Relaxed crystal structures

Ca2LaN (P4/nmm), relaxed in r2SCAN+rVV10:
{"group": "P4/nmm", "origin": 2, "cell": {"a": 3.81, "c": 15.918}, "sites": [["Ca", "2c", 0.25, 0.25, 0.09], ["Ca", "2c", 0.25, 0.25, 0.7318], ["La", "2c", 0.25, 0.25, 0.425], ["N", "2c", 0.25, 0.25, 0.5789]]}

La3MnN5 (I4/mcm), relaxed in r2SCAN+rVV10:
{"group": "I4/mcm", "cell": {"a": 6.86, "c": 11.113}, "sites": [["La", "4a", 0, 0, 0.25], ["La", "8h", 0.1754, 0.6754, 0], ["Mn", "4b", 0, 0.5, 0.25], ["N", "4c", 0, 0, 0], ["N", "16l", 0.1409, 0.6409, 0.3434]]}

LaEuN2 (R-3m), relaxed in r2SCAN+rVV10:
{"group": "R-3m", "cell": {"a": 3.646, "c": 17.952}, "sites": [["La", "3a", 0, 0, 0], ["Eu", "3b", 0, 0, 0.5], ["N", "6c", 0, 0, 0.2479]]}

La3Cr2N6 (I4/mmm), relaxed in r2SCAN+rVV10:
{"group": "I4/mmm", "cell": {"a": 3.837, "c": 19.987}, "sites": [["La", "2a", 0, 0, 0], ["La", "4e", 0, 0, 0.1803], ["Cr", "4e", 0, 0, 0.3984], ["N", "4e", 0, 0, 0.3065], ["N", "8g", 0, 0.5, 0.0864]]}

La2FeN3 (Immm), relaxed in r2SCAN+rVV10:
{"group": "Immm", "cell": {"a": 3.686, "b": 3.799, "c": 12.679}, "sites": [["La", "4i", 0, 0, 0.3531], ["Fe", "2a", 0, 0, 0], ["N", "2d", 0.5, 0, 0.5], ["N", "4i", 0, 0, 0.1557]]}

LaCr4N4 (I4/m), relaxed in r2SCAN+rVV10:
{"group": "I4/m", "cell": {"a": 8.011, "c": 3.114}, "sites": [["La", "2a", 0, 0, 0], ["Cr", "8h", 0.1635, 0.3843, 0], ["N", "8h", 0.2638, 0.6096, 0]]}

LaGdN2 (R-3m), relaxed in r2SCAN+rVV10:
{"group": "R-3m", "cell": {"a": 3.618, "c": 17.822}, "sites": [["La", "3a", 0, 0, 0], ["Gd", "3b", 0, 0, 0.5], ["N", "6c", 0, 0, 0.2458]]}

La3CrN5 (I4/mcm), relaxed in r2SCAN+rVV10:
{"group": "I4/mcm", "cell": {"a": 6.84, "c": 11.246}, "sites": [["La", "4a", 0, 0, 0.25], ["La", "8h", 0.1741, 0.6741, 0], ["Cr", "4b", 0, 0.5, 0.25], ["N", "4c", 0, 0, 0], ["N", "16l", 0.1418, 0.6418, 0.3428]]}

La2CrN3 (Immm), relaxed in r2SCAN+rVV10:
{"group": "Immm", "cell": {"a": 3.646, "b": 3.802, "c": 13.124}, "sites": [["La", "4i", 0, 0, 0.3491], ["Cr", "2a", 0, 0, 0], ["N", "2d", 0.5, 0, 0.5], ["N", "4i", 0, 0, 0.16]]}
